Relaxed structures from a DFT study of the aqueous cleavage of the Si-N bond of Si(NHSiH3)3-NH2 (a cluster model of silicon nitride) by H2PO4⁻; 3 further explicit waters

They can include metastable forms and fragments. Learned potentials proposed many of the starting structures.

The reactants' complex (22 H, 4 N, 7 O, 1 P and 4 Si atoms, charge -1, singlet), relaxed in B3LYP-D4 in a continuum of water:
38
pbc="F F F"
Si 2.583 -2.367 1.654
N 1.521 -1.062 1.261
Si 1.166 -0.364 -0.246
N -0.393 -0.592 -0.885
Si -1.189 -2.097 -1.173
N 2.344 -0.816 -1.39
Si 2.103 -0.99 -3.101
N 1.215 1.442 0.015
O -0.911 2.164 1.525
P -2.22 2.177 0.734
O -2.029 1.79 -0.733
O -2.628 3.768 0.758
O -3.349 1.41 1.404
O -0.452 0.049 3.183
O -0.042 2.754 -2.211
O -2.942 -1.019 2.425
H 3.917 -2.155 1.037
H 2.723 -2.418 3.13
H 2.088 -3.691 1.188
H 0.889 -0.76 2.022
H -1.008 0.244 -0.9
H -2.287 -2.347 -0.2
H -0.186 -3.181 -1.038
H -1.788 -2.145 -2.531
H 3.312 -0.892 -1.076
H 1.571 0.249 -3.722
H 1.151 -2.087 -3.408
H 3.421 -1.308 -3.7
H 0.443 1.759 0.678
H 1.029 1.968 -0.864
H 2.113 1.761 0.392
H -3.461 3.944 0.292
H -1.267 -0.472 3.013
H -0.601 0.858 2.63
H -0.039 3.721 -2.171
H -0.84 2.472 -1.677
H -2.847 -1.634 1.683
H -3.111 -0.129 2.001

The products' complex (22 H, 4 N, 7 O, 1 P and 4 Si atoms, charge -1, singlet), relaxed in B3LYP-D4 in a continuum of water:
38
pbc="F F F"
Si -2.438 -1.562 1.998
N -1.218 -1.149 0.851
Si -0.832 0.425 0.304
N 0.66 0.947 0.967
Si 1.474 0.262 2.323
N -2.057 1.495 0.853
Si -1.826 2.799 1.963
N 3.48 -0.071 -1.037
O -0.781 0.496 -1.339
P 0.201 -0.106 -2.493
O -0.725 -0.783 -3.489
O 0.952 1.092 -3.056
O 1.137 -1.098 -1.783
O 0.002 -3.406 -0.959
O 2.233 2.492 -1.189
O -2.321 -2.655 -2.428
H -3.821 -1.31 1.506
H -2.314 -3.013 2.29
H -2.287 -0.804 3.266
H -0.752 -1.938 0.393
H 1.181 1.646 0.428
H 2.209 -0.993 1.999
H 0.515 -0.053 3.409
H 2.471 1.245 2.82
H -2.994 1.396 0.463
H -0.928 3.861 1.437
H -3.157 3.403 2.224
H -1.252 2.34 3.253
H 2.56 -0.551 -1.318
H 3.831 -0.44 -0.149
H 3.278 0.946 -0.956
H 4.19 -0.219 -1.761
H -0.86 -3.317 -1.42
H 0.485 -2.592 -1.258
H 1.73 2.049 -1.935
H 2.612 3.3 -1.566
H -2.883 -2.198 -1.784
H -1.757 -1.933 -2.83

An intermediate (22 H, 4 N, 7 O, 1 P and 4 Si atoms, charge -1, singlet), relaxed in B3LYP-D4 in a continuum of water:
38
pbc="F F F"
Si -3.1 -0.078 -1.329
N -1.591 0.663 -1.707
Si -0.168 0.65 -0.708
N 0.978 -0.642 -0.792
Si 2.362 -1.041 -1.722
N 0.241 2.07 0.252
Si -0.922 2.923 1.224
N 0.812 1.583 -2.301
O -0.09 -2.195 1.439
P -1.083 -1.092 1.796
O -1.122 -0.042 0.628
O -0.517 -0.3 3.075
O -2.467 -1.539 2.15
O 2.534 -1.799 1.977
O -0.842 -3.769 -0.664
O 1.812 0.861 2.399
H -3.828 0.536 -0.191
H -3.004 -1.539 -1.069
H -3.957 0.091 -2.538
H -1.538 1.054 -2.645
H 0.764 -1.363 -0.095
H 2.83 -2.387 -1.312
H 3.484 -0.076 -1.543
H 2.082 -1.065 -3.186
H 0.915 2.713 -0.163
H -0.485 4.343 1.279
H -2.291 2.88 0.651
H -1.003 2.422 2.615
H 1.787 1.842 -2.116
H 0.813 1.038 -3.17
H 0.333 2.461 -2.521
H 0.36 0.152 2.912
H 1.575 -2.016 1.833
H 2.746 -2.16 2.851
H -0.57 -3.212 0.108
H -1.488 -3.218 -1.131
H 1.429 1.253 1.579
H 2.209 -0.002 2.138

A reactant or product on its own (14 H, 3 N, 4 O, 1 P and 4 Si atoms, singlet), relaxed in B3LYP-D4 in a continuum of water:
26
pbc="F F F"
O -3.777 0.217 -0.062
P -2.559 0.918 0.422
O -2.233 0.973 1.887
O -2.517 2.442 -0.093
O -1.28 0.251 -0.322
Si 0.325 0.187 0.012
N 1.244 1.57 -0.266
Si 1.982 2.089 -1.76
N 0.304 -0.034 1.834
Si 0.349 -1.758 2.455
N 0.865 -1.199 -0.779
Si -0.082 -2.333 -1.712
H -0.616 0.405 2.13
H -2.817 2.556 -1.011
H 1.296 2.246 0.501
H 3.463 2.044 -1.676
H 1.57 3.479 -2.068
H 1.521 1.169 -2.824
H 1.044 0.522 2.289
H -0.739 -2.456 1.751
H 1.685 -2.288 2.136
H 0.112 -1.66 3.908
H 1.877 -1.339 -0.82
H 0.824 -3.443 -2.082
H -0.627 -1.711 -2.943
H -1.214 -2.847 -0.906
